Relaxed structures: Cmcm La3TaO7(001) on F-43m InSb(110)

3 cells of La3TaO7(001) on 4 of InSb(110), with [1-10] along [001]; the film is strained by +0.1% and −4.6% in the plane and +2.3% along its normal. The learned potential PET-MAD placed the film on the substrate, for up to three pairs of terminations. DFT then relaxed up to 6 Å on each side of the interface, with the rest of the substrate held and the rest of the film rigid, and the same atoms of each slab alone.

The interface (40 In, 45 La, 105 O, 40 Sb and 15 Ta atoms), relaxed in r2SCAN+rVV10:
245
Lattice="0 6.5275 0 -18.4626 0 0 0 0 56" pbc="T T F"
Sb -13.847 5.098 7.044
Sb -9.231 5.098 7.044
Sb -4.616 5.098 7.044
Sb 0 5.098 7.044
In -16.158 3.734 7.861
In -11.542 3.734 7.861
In -6.927 3.734 7.861
In -2.311 3.734 7.861
In -18.456 6.472 9.545
In -13.841 6.472 9.545
In -9.225 6.472 9.545
In -4.609 6.472 9.545
Sb -16.149 1.583 9.639
Sb -11.533 1.583 9.639
Sb -6.917 1.583 9.639
Sb -2.302 1.583 9.639
In -16.155 3.264 11.913
In -11.539 3.264 11.913
In -6.923 3.264 11.913
In -2.308 3.264 11.913
Sb -13.847 4.896 11.913
Sb -9.231 4.896 11.913
Sb -4.616 4.896 11.913
Sb 0 4.896 11.913
In -13.847 0 14.221
In -9.231 0 14.221
In -4.616 0 14.221
In 0 0 14.221
Sb -16.155 1.632 14.221
Sb -11.539 1.632 14.221
Sb -6.923 1.632 14.221
Sb -2.308 1.632 14.221
In -16.155 3.264 16.529
In -11.539 3.264 16.529
In -6.923 3.264 16.529
In -2.308 3.264 16.529
Sb -13.847 4.896 16.529
Sb -9.231 4.896 16.529
Sb -4.616 4.896 16.529
Sb 0 4.896 16.529
In -13.847 0 18.837
In -9.231 0 18.837
In -4.616 0 18.837
In 0 0 18.837
Sb -16.155 1.632 18.837
Sb -11.539 1.632 18.837
Sb -6.923 1.632 18.837
Sb -2.308 1.632 18.837
In -16.155 3.264 21.145
In -11.539 3.264 21.145
In -6.923 3.264 21.145
In -2.308 3.264 21.145
Sb -13.847 4.896 21.145
Sb -9.231 4.896 21.145
Sb -4.616 4.896 21.145
Sb 0 4.896 21.145
In -13.847 0 23.452
In -9.231 0 23.452
In -4.616 0 23.452
In 0 0 23.452
Sb -16.155 1.632 23.452
Sb -11.539 1.632 23.452
Sb -6.923 1.632 23.452
Sb -2.308 1.632 23.452
In -11.554 3.312 25.744
Sb -4.559 4.735 25.66
Sb -0.027 4.792 25.662
Sb -13.878 4.895 25.73
In -16.184 3.184 25.837
In -6.952 3.255 25.827
Sb -9.238 4.943 25.787
In -2.242 3.078 25.896
In -4.521 0.324 27.418
In -9.323 0.573 27.603
In -13.739 0.391 27.699
In -0.09 6.424 27.915
Sb -16.253 1.589 28.146
Sb -6.83 1.698 28.251
Sb -11.52 2.125 28.291
Sb -2.286 1.674 28.402
O -0.306 4.835 29.311
O -13.178 5.827 29.386
O -14.123 1.446 31.138
O -8.899 1.915 31.078
O -7.474 4.121 31.052
Ta -0.648 4.363 31.052
Ta -13.104 6.341 31.14
La -9.799 4.218 31.167
O -2.421 5.13 31.181
La -4.128 0.348 31.29
Ta -6.992 2.241 31.318
O -0.455 2.517 31.3
La -16.268 2.553 31.344
O -6.474 0.369 31.498
O -5.062 2.637 31.498
O -11.25 6.274 31.485
O -17.368 4.852 31.659
O -13.966 4.787 31.769
O -16.898 1.071 33.023
O -10.811 3.157 32.974
La -9.782 1.044 33.126
O -2.938 1.238 33.095
La -3.402 3.538 33.063
O -9.105 5.351 33.145
La -0.697 0.737 33.198
O -7.347 2.467 33.226
La -13.126 2.907 33.171
O -1.058 4.654 33.236
La -6.825 5.107 33.18
O -4.546 5.519 33.194
O -13.345 0.379 33.292
La -15.72 5.586 33.295
O -15.398 3.268 33.376
O -0.362 2.463 34.923
O -5.062 2.572 34.9
O -12.809 4.646 34.915
O -11.097 0.179 34.998
O -6.556 0.323 34.962
O -17.318 4.741 34.992
Ta -0.804 4.413 35.138
Ta -13.077 0.067 35.167
La -3.944 0.171 35.181
La -16.271 2.25 35.238
Ta -6.993 2.239 35.192
La -10.074 4.388 35.174
O -8.936 1.937 35.353
O -13.307 1.998 35.437
O -2.722 4.068 35.375
O -7.388 4.152 35.42
O -1.217 6.343 35.379
O -15.047 6.408 35.449
La -10.459 1.139 37.171
O -17.127 1.211 37.172
O -3.231 1.279 37.171
La -0.942 1.539 37.169
O -6.609 1.977 37.171
La -4.304 3.315 37.171
O -10.973 3.387 37.172
O -15.539 3.455 37.171
La -13.251 3.715 37.169
O -0.454 4.153 37.171
La -16.613 5.491 37.171
O -9.385 5.631 37.171
O -4.819 5.562 37.172
La -7.096 5.891 37.169
O -12.763 6.329 37.171
O -13.482 1.971 38.909
O -8.897 1.952 38.912
O -7.328 4.147 38.909
O -2.743 4.127 38.912
O -15.051 6.303 38.912
O -1.173 6.322 38.909
Ta -13.114 0.053 39.149
Ta -6.96 2.229 39.149
Ta -0.806 4.405 39.149
La -3.885 0.056 39.154
La -16.193 2.232 39.154
La -10.039 4.407 39.154
O -11.178 0.332 39.395
O -6.595 0.313 39.396
O -5.024 2.507 39.395
O -0.441 2.489 39.396
O -17.332 4.683 39.395
O -12.749 4.665 39.396
O -13.464 0.303 41.133
La -0.67 0.74 41.133
O -16.846 1.007 41.133
La -9.611 1.146 41.134
O -2.945 1.074 41.134
O -7.309 2.479 41.133
La -12.978 2.915 41.133
O -10.691 3.183 41.133
O -15.254 3.25 41.134
La -3.457 3.322 41.134
O -1.155 4.655 41.133
La -6.824 5.091 41.133
O -9.1 5.426 41.134
O -4.537 5.359 41.133
La -15.765 5.498 41.134
O -11.178 0.333 42.871
O -6.598 0.313 42.866
O -5.023 2.509 42.871
O -0.444 2.489 42.866
O -17.332 4.684 42.871
O -12.752 4.665 42.866
Ta -13.113 0.054 43.112
La -3.883 0.054 43.114
La -16.192 2.23 43.114
Ta -6.959 2.23 43.112
La -10.037 4.406 43.114
Ta -0.805 4.406 43.112
O -13.482 1.971 43.359
O -8.897 1.956 43.356
O -7.328 4.147 43.359
O -2.743 4.131 43.356
O -15.051 6.307 43.356
O -1.173 6.322 43.359
O -17.13 1.221 45.097
La -10.468 1.151 45.067
O -3.243 1.276 45.093
La -0.957 1.543 45.068
O -6.593 1.966 45.077
La -4.314 3.327 45.067
O -10.976 3.397 45.097
O -15.552 3.452 45.093
La -13.266 3.719 45.068
O -0.438 4.142 45.077
La -16.622 5.503 45.067
O -9.398 5.628 45.093
O -4.821 5.573 45.097
La -7.111 5.895 45.068
O -12.747 6.317 45.077
O -8.856 1.882 46.799
O -13.414 1.959 46.801
O -7.259 4.135 46.801
O -2.702 4.058 46.799
O -15.01 6.233 46.799
O -1.105 6.311 46.801
Ta -13.08 0.029 47.105
La -3.999 0.137 47.122
Ta -6.926 2.205 47.105
La -16.307 2.313 47.122
Ta -0.771 4.381 47.105
La -10.153 4.489 47.122
O -11.132 0.31 47.319
O -6.539 0.278 47.32
O -4.978 2.486 47.319
O -0.385 2.454 47.32
O -12.694 4.629 47.32
O -17.286 4.662 47.319
La -0.763 0.617 48.937
La -9.529 1.28 48.937
La -13.072 2.793 48.937
La -3.375 3.456 48.937
La -6.917 4.969 48.937
La -15.683 5.632 48.937
O -13.508 0.331 48.975
O -16.994 0.889 48.961
O -2.881 1.262 48.959
O -7.354 2.507 48.975
O -10.84 3.065 48.961
O -15.189 3.438 48.959
O -1.2 4.683 48.975
O -4.686 5.241 48.961
O -9.035 5.614 48.959

The strained slab of Cmcm La3TaO7(001) alone (45 La, 105 O and 15 Ta atoms), relaxed in r2SCAN+rVV10:
165
Lattice="0 6.5275 0 -18.4626 0 0 0 0 33.6" pbc="T T F"
O -13.228 6.099 6.883
O -18.1 3.312 7.712
O -1.776 5.661 8.551
Ta -13.149 6.366 8.603
O -7.377 3.962 8.661
O -14.051 1.548 8.859
La -16.105 2.769 8.911
La -9.742 4.105 8.931
La -3.999 0.274 9.018
O -8.836 1.798 9.037
Ta -0.653 4.197 8.984
O -11.28 6.039 8.991
O -6.412 0.301 9.084
O -4.951 2.465 9.132
Ta -6.928 2.175 9.223
O -14.158 4.904 9.315
O -1.588 2.624 9.511
O -17.479 4.786 9.751
O -16.967 1.189 10.519
O -10.835 3.133 10.706
La -0.743 0.681 10.769
La -10.275 0.811 10.789
O -9.104 5.308 10.801
O -4.527 5.339 10.751
La -13.16 3.027 10.938
La -6.813 5.199 10.861
O -12.939 0.541 11.014
O -3.067 0.997 10.988
O -7.072 2.609 11.017
La -3.444 3.306 10.965
O -1.285 4.733 11.032
La -15.706 5.698 11.034
O -15.421 3.329 11.089
O -0.457 2.537 12.616
O -13.396 4.752 12.624
O -6.532 0.296 12.681
O -5.015 2.5 12.745
O -17.358 4.826 12.731
O -11.072 6.344 12.816
Ta -13.056 0.138 12.901
La -16.469 2.362 12.886
Ta -0.857 4.476 12.899
La -3.875 0.032 12.96
O -15.049 0.34 13.041
O -8.906 1.86 13.017
Ta -6.968 2.198 12.977
La -9.904 4.253 12.953
O -1.208 6.401 13.125
O -12.766 2.049 13.209
O -7.398 4.126 13.176
O -2.778 4.172 13.216
La -10.464 1.133 14.919
O -17.133 1.204 14.92
O -3.236 1.272 14.919
La -0.948 1.532 14.917
O -6.614 1.97 14.919
La -4.31 3.308 14.919
O -15.545 3.448 14.919
O -10.978 3.38 14.92
La -13.256 3.708 14.917
O -0.46 4.146 14.919
La -16.618 5.484 14.919
O -9.391 5.624 14.919
O -4.824 5.555 14.92
La -7.102 5.884 14.917
O -12.768 6.322 14.919
O -8.903 1.945 16.66
O -13.488 1.964 16.657
O -7.333 4.14 16.657
O -2.748 4.12 16.66
O -15.057 6.296 16.66
O -1.179 6.315 16.657
Ta -13.12 0.046 16.898
La -3.89 0.049 16.902
La -16.199 2.225 16.902
Ta -6.966 2.222 16.898
La -10.045 4.4 16.902
Ta -0.811 4.398 16.898
O -11.184 0.325 17.143
O -6.601 0.306 17.144
O -5.03 2.501 17.143
O -0.447 2.482 17.144
O -17.338 4.676 17.143
O -12.755 4.657 17.144
O -13.469 0.296 18.881
La -0.675 0.733 18.881
O -16.851 1 18.881
La -9.616 1.139 18.883
O -2.951 1.067 18.882
O -7.315 2.472 18.881
La -12.984 2.908 18.881
O -15.259 3.243 18.882
O -10.697 3.176 18.881
La -3.462 3.315 18.883
O -1.161 4.648 18.881
La -6.829 5.084 18.881
O -9.105 5.419 18.882
O -4.543 5.352 18.881
La -15.771 5.491 18.883
O -11.183 0.326 20.62
O -6.604 0.306 20.615
O -5.029 2.501 20.62
O -0.45 2.482 20.615
O -17.337 4.677 20.62
O -12.758 4.658 20.615
Ta -13.119 0.047 20.86
La -3.889 0.047 20.862
La -16.197 2.223 20.862
Ta -6.965 2.223 20.86
La -10.043 4.399 20.862
Ta -0.81 4.399 20.86
O -8.903 1.949 21.104
O -13.488 1.964 21.108
O -7.333 4.14 21.108
O -2.749 4.125 21.104
O -15.057 6.3 21.104
O -1.179 6.315 21.108
La -10.473 1.144 22.815
O -17.135 1.214 22.846
O -3.249 1.269 22.841
La -0.963 1.536 22.817
O -6.598 1.959 22.826
La -4.319 3.32 22.815
O -15.557 3.445 22.841
O -10.981 3.39 22.846
La -13.271 3.712 22.817
O -0.444 4.135 22.826
La -16.628 5.496 22.815
O -9.403 5.621 22.841
O -4.827 5.566 22.846
La -7.117 5.888 22.817
O -12.753 6.31 22.826
O -8.861 1.875 24.548
O -13.419 1.952 24.55
O -7.265 4.128 24.55
O -2.707 4.051 24.548
O -15.016 6.226 24.548
O -1.111 6.304 24.55
Ta -13.086 0.022 24.853
La -4.004 0.13 24.87
Ta -6.931 2.198 24.853
La -16.313 2.306 24.87
Ta -0.777 4.374 24.853
La -10.158 4.482 24.87
O -11.138 0.303 25.067
O -6.545 0.271 25.068
O -0.391 2.447 25.068
O -4.984 2.479 25.067
O -12.699 4.622 25.068
O -17.292 4.655 25.067
O -13.514 0.324 26.724
La -0.769 0.61 26.686
O -17 0.882 26.709
La -9.535 1.273 26.685
O -2.886 1.255 26.707
O -7.36 2.5 26.724
La -13.077 2.786 26.686
O -10.846 3.058 26.709
O -15.195 3.431 26.707
La -3.381 3.449 26.685
O -1.205 4.676 26.724
La -6.923 4.962 26.686
O -4.692 5.234 26.709
La -15.689 5.625 26.685
O -9.041 5.607 26.707

The interface (40 In, 45 La, 105 O, 40 Sb and 15 Ta atoms), relaxed in r2SCAN+rVV10:
245
Lattice="0 6.5275 0 -18.4626 0 0 0 0 56" pbc="T T F"
Sb -13.847 5.098 6.95
Sb -9.231 5.098 6.95
Sb -4.616 5.098 6.95
Sb 0 5.098 6.95
In -16.158 3.734 7.767
In -11.542 3.734 7.767
In -6.927 3.734 7.767
In -2.311 3.734 7.767
Sb -16.149 1.583 9.545
Sb -11.533 1.583 9.545
Sb -6.917 1.583 9.545
Sb -2.302 1.583 9.545
In -18.456 6.472 9.45
In -13.841 6.472 9.45
In -9.225 6.472 9.45
In -4.609 6.472 9.45
In -16.155 3.264 11.819
In -11.539 3.264 11.819
In -6.923 3.264 11.819
In -2.308 3.264 11.819
Sb -13.847 4.896 11.819
Sb -9.231 4.896 11.819
Sb -4.616 4.896 11.819
Sb 0 4.896 11.819
In -13.847 0 14.127
In -9.231 0 14.127
In -4.616 0 14.127
In 0 0 14.127
Sb -16.155 1.632 14.127
Sb -11.539 1.632 14.127
Sb -6.923 1.632 14.127
Sb -2.308 1.632 14.127
In -16.155 3.264 16.435
In -11.539 3.264 16.435
In -6.923 3.264 16.435
In -2.308 3.264 16.435
Sb -13.847 4.896 16.435
Sb -9.231 4.896 16.435
Sb -4.616 4.896 16.435
Sb 0 4.896 16.435
In -13.847 0 18.742
In -9.231 0 18.742
In -4.616 0 18.742
In 0 0 18.742
Sb -16.155 1.632 18.742
Sb -11.539 1.632 18.742
Sb -6.923 1.632 18.742
Sb -2.308 1.632 18.742
In -16.155 3.264 21.05
In -11.539 3.264 21.05
In -6.923 3.264 21.05
In -2.308 3.264 21.05
Sb -13.847 4.896 21.05
Sb -9.231 4.896 21.05
Sb -4.616 4.896 21.05
Sb 0 4.896 21.05
In -13.847 0 23.358
In -9.231 0 23.358
In -4.616 0 23.358
In 0 0 23.358
Sb -16.155 1.632 23.358
Sb -11.539 1.632 23.358
Sb -6.923 1.632 23.358
Sb -2.308 1.632 23.358
Sb -18.435 4.845 25.634
Sb -9.295 4.808 25.615
In -16.088 3.219 25.687
In -6.958 3.237 25.698
In -2.284 3.208 25.708
Sb -4.609 4.845 25.65
Sb -13.86 4.949 25.714
In -11.65 3.175 25.754
In -9.325 0.407 27.411
In -4.586 0.473 27.425
In -0.02 0.489 27.381
In -13.968 0.094 28.029
Sb -6.927 1.806 28.144
Sb -16.195 1.891 28.149
Sb -11.569 1.841 28.246
Sb -2.315 1.905 28.265
O -14.013 5.529 29.796
O -6.69 0.174 31.125
La -8.843 1.501 31.134
La -14.944 3.717 31.098
O -3.987 4.05 31.128
La -6.243 4.288 31.085
O -0.426 4.597 31.134
O -10.159 6.198 31.108
La -12.323 6.459 31.148
La -18.4 2.161 31.182
O -12.953 2.351 31.177
La -2.622 5.818 31.189
O -16.123 1.844 31.263
O -8.385 3.687 31.254
O -2.043 1.476 31.458
O -5.885 2.436 32.742
O -12.128 4.629 32.73
O -16.392 4.891 32.662
O -4.299 0.225 32.775
O -18.094 0.37 32.826
O -10.527 2.381 32.77
Ta -6.266 0.491 32.984
La -3.421 2.602 32.976
Ta -12.453 2.685 33.013
La -9.46 4.802 32.995
Ta -18.422 4.973 32.967
La -15.523 0.628 33.174
O -12.887 0.76 33.325
O -8.19 0.825 33.302
O -6.572 5.108 33.298
O -1.909 5.136 33.302
O -18.305 3.07 33.376
O -14.364 3.068 33.359
O -5.892 0.788 35.023
La -0.256 1.244 35.036
O -2.534 1.502 34.983
La -9.782 1.607 35.039
O -12.049 2.959 35.024
La -6.431 3.377 35.026
O -8.717 3.659 34.999
O -4.15 3.733 35.022
La -15.983 3.829 35.006
O -18.166 5.223 35.037
O -10.309 5.897 35.004
La -3.597 5.962 35.03
O -16.4 1.551 35.071
La -12.585 5.538 35.052
O -14.85 5.832 35.07
O -12.789 0.794 36.758
O -8.204 0.813 36.762
O -14.358 2.989 36.762
O -0.481 2.97 36.758
O -6.635 5.146 36.758
O -2.05 5.165 36.762
La -15.5 0.533 37.004
Ta -6.267 0.536 36.999
Ta -12.421 2.712 36.999
La -3.192 2.709 37.004
La -9.346 4.885 37.004
Ta -0.113 4.888 36.999
O -18.211 0.276 37.245
O -4.331 0.257 37.244
O -10.486 2.433 37.244
O -5.903 2.452 37.245
O -16.64 4.609 37.244
O -12.057 4.628 37.245
O -6.617 0.286 38.982
La -8.918 1.619 38.984
O -2.253 1.691 38.984
O -16.153 1.758 38.983
La -18.439 2.025 38.983
O -12.771 2.462 38.982
La -15.072 3.795 38.984
O -8.407 3.866 38.984
O -3.844 3.934 38.983
La -6.131 4.201 38.983
O -0.463 4.638 38.982
O -14.561 6.042 38.984
La -2.764 5.971 38.984
O -9.999 6.11 38.983
La -12.285 6.377 38.983
O -18.214 0.276 40.716
O -4.331 0.256 40.721
O -10.485 2.432 40.721
O -5.905 2.452 40.716
O -16.639 4.608 40.721
O -12.059 4.628 40.716
La -15.499 0.535 40.963
Ta -6.266 0.535 40.962
Ta -12.42 2.711 40.962
La -3.19 2.711 40.963
La -9.345 4.886 40.963
Ta -0.112 4.886 40.962
O -12.789 0.794 41.209
O -8.204 0.809 41.206
O -14.359 2.985 41.206
O -0.481 2.97 41.209
O -6.635 5.146 41.209
O -2.05 5.161 41.206
O -5.916 0.788 42.944
La -0.249 1.225 42.942
O -2.538 1.486 42.945
O -16.434 1.554 42.945
La -9.766 1.625 42.944
O -12.07 2.964 42.944
La -6.404 3.401 42.942
O -8.692 3.662 42.945
O -4.126 3.73 42.945
La -15.92 3.801 42.944
O -18.224 5.14 42.944
La -12.558 5.577 42.942
O -14.846 5.837 42.945
O -10.28 5.906 42.945
La -3.612 5.977 42.944
O -12.827 0.773 44.702
O -8.232 0.789 44.696
O -0.518 2.949 44.702
O -14.386 2.965 44.696
O -6.673 5.124 44.702
O -2.077 5.141 44.696
La -15.512 0.522 44.936
Ta -6.292 0.518 44.867
Ta -12.446 2.694 44.867
La -3.204 2.698 44.936
La -9.358 4.874 44.936
Ta -0.137 4.87 44.867
O -4.356 0.244 45.153
O -18.211 0.257 45.152
O -10.511 2.42 45.153
O -5.902 2.433 45.152
O -16.665 4.596 45.153
O -12.057 4.609 45.152
O -6.612 0.3 46.852
O -12.767 2.476 46.852
O -0.458 4.652 46.852
La -9.032 1.591 47.024
O -16.175 1.679 46.988
O -2.324 1.68 46.984
La -0.032 1.927 47.03
La -15.186 3.767 47.024
O -8.479 3.856 46.984
O -3.867 3.855 46.988
La -6.187 4.102 47.03
La -2.877 5.943 47.024
O -14.633 6.032 46.984
O -10.021 6.031 46.988
La -12.341 6.278 47.03
O -18.021 0.306 48.711
O -4.252 0.399 48.701
Ta -6.255 0.547 48.687
O -5.712 2.482 48.711
O -10.407 2.575 48.701
Ta -12.409 2.722 48.687
O -11.867 4.657 48.711
O -16.561 4.751 48.701
Ta -0.1 4.898 48.687
La -15.672 0.404 48.844
La -3.364 2.58 48.844
La -9.518 4.756 48.844
O -12.667 0.899 49.102
O -8.058 0.921 49.102
O -14.212 3.097 49.102
O -0.358 3.075 49.102
O -6.512 5.251 49.102
O -1.904 5.273 49.102

The strained slab of Cmcm La3TaO7(001) alone (45 La, 105 O and 15 Ta atoms), relaxed in r2SCAN+rVV10:
165
Lattice="0 6.5275 0 -18.4626 0 0 0 0 32" pbc="T T F"
O -6.681 0.245 7.017
O -2.213 1.507 6.997
O -16.313 1.861 7
O -12.836 2.422 7.017
O -8.368 3.683 6.999
O -4.004 4.038 6.999
O -0.528 4.598 7.016
O -14.522 5.858 6.998
O -10.159 6.214 6.998
La -8.827 1.484 7.072
La -0.074 2.159 7.066
La -14.982 3.66 7.071
La -6.228 4.334 7.066
La -2.673 5.837 7.071
La -12.383 6.511 7.066
O -18.173 0.306 8.663
O -4.299 0.271 8.666
O -10.454 2.445 8.666
O -5.865 2.482 8.663
O -16.608 4.621 8.666
O -12.018 4.658 8.663
La -15.628 0.446 8.861
Ta -6.245 0.553 8.885
La -3.318 2.622 8.861
Ta -12.4 2.729 8.885
La -9.474 4.798 8.86
Ta -0.092 4.905 8.885
O -12.737 0.806 9.205
O -8.17 0.876 9.209
O -0.429 2.981 9.204
O -14.324 3.055 9.209
O -6.579 5.157 9.205
O -2.017 5.229 9.208
O -5.901 0.799 10.913
La -0.277 1.211 10.921
O -16.45 1.54 10.882
O -2.561 1.481 10.883
La -9.791 1.609 10.924
O -12.055 2.975 10.913
La -6.431 3.387 10.921
O -8.715 3.657 10.883
O -4.141 3.716 10.882
La -15.945 3.784 10.924
O -18.209 5.151 10.913
La -12.586 5.563 10.921
O -14.87 5.832 10.883
O -10.296 5.892 10.882
La -3.637 5.96 10.924
O -12.8 0.789 12.638
O -8.216 0.808 12.642
O -14.37 2.983 12.642
O -0.492 2.964 12.638
O -6.646 5.14 12.638
O -2.061 5.159 12.642
La -15.512 0.528 12.883
Ta -6.278 0.531 12.879
Ta -12.433 2.706 12.879
La -3.203 2.704 12.883
La -9.357 4.879 12.883
Ta -0.124 4.882 12.879
O -18.222 0.271 13.125
O -4.343 0.252 13.124
O -10.497 2.428 13.124
O -5.914 2.446 13.125
O -16.651 4.603 13.124
O -12.068 4.622 13.125
O -6.628 0.28 14.862
La -8.929 1.613 14.864
O -2.264 1.685 14.863
O -16.164 1.752 14.863
La -18.451 2.02 14.863
O -12.782 2.456 14.862
La -15.084 3.789 14.864
O -8.418 3.861 14.863
O -3.856 3.928 14.863
La -6.142 4.196 14.863
O -0.474 4.632 14.862
O -14.572 6.037 14.863
La -2.775 5.965 14.864
O -10.01 6.104 14.863
La -12.296 6.371 14.863
O -18.225 0.271 16.596
O -4.342 0.251 16.601
O -10.496 2.427 16.601
O -5.917 2.446 16.596
O -16.65 4.603 16.601
O -12.071 4.622 16.596
La -15.51 0.529 16.843
Ta -6.277 0.529 16.841
Ta -12.432 2.705 16.841
La -3.202 2.705 16.843
La -9.356 4.881 16.843
Ta -0.123 4.881 16.841
O -12.8 0.788 17.089
O -8.216 0.804 17.085
O -14.37 2.98 17.085
O -0.492 2.964 17.089
O -6.646 5.14 17.089
O -2.062 5.155 17.085
O -5.927 0.782 18.824
La -0.261 1.22 18.822
O -16.445 1.549 18.825
O -2.549 1.48 18.824
La -9.777 1.62 18.824
O -12.081 2.958 18.824
La -6.415 3.396 18.822
O -8.703 3.656 18.824
O -4.137 3.724 18.825
La -15.931 3.796 18.824
O -18.235 5.134 18.824
La -12.569 5.572 18.822
O -14.858 5.832 18.824
O -10.291 5.9 18.825
La -3.623 5.971 18.824
O -12.838 0.767 20.581
O -8.243 0.784 20.575
O -0.53 2.943 20.581
O -14.397 2.959 20.575
O -6.684 5.119 20.581
O -2.089 5.135 20.575
Ta -6.303 0.513 20.747
Ta -12.457 2.689 20.747
Ta -0.149 4.864 20.747
La -15.523 0.517 20.815
La -3.215 2.692 20.815
La -9.369 4.868 20.815
O -4.368 0.238 21.032
O -18.222 0.251 21.032
O -10.522 2.414 21.032
O -5.914 2.427 21.032
O -16.676 4.59 21.032
O -12.068 4.603 21.032
O -6.624 0.295 22.731
O -12.778 2.471 22.731
O -0.469 4.646 22.731
La -9.043 1.586 22.904
O -16.186 1.674 22.868
O -2.336 1.675 22.864
La -0.044 1.921 22.909
La -15.197 3.761 22.904
O -3.878 3.849 22.868
O -8.49 3.851 22.864
La -6.198 4.097 22.909
La -2.889 5.937 22.904
O -14.644 6.026 22.864
O -10.032 6.025 22.868
La -12.352 6.273 22.909
O -18.032 0.3 24.591
O -4.264 0.393 24.581
Ta -6.266 0.541 24.566
O -5.724 2.476 24.591
O -10.418 2.569 24.581
Ta -12.42 2.717 24.566
O -16.572 4.745 24.581
O -11.878 4.652 24.591
Ta -0.112 4.893 24.566
La -15.684 0.398 24.724
La -3.375 2.574 24.724
La -9.529 4.75 24.724
O -12.678 0.893 24.982
O -8.069 0.915 24.982
O -14.224 3.091 24.982
O -0.369 3.069 24.982
O -6.524 5.245 24.982
O -1.915 5.267 24.982
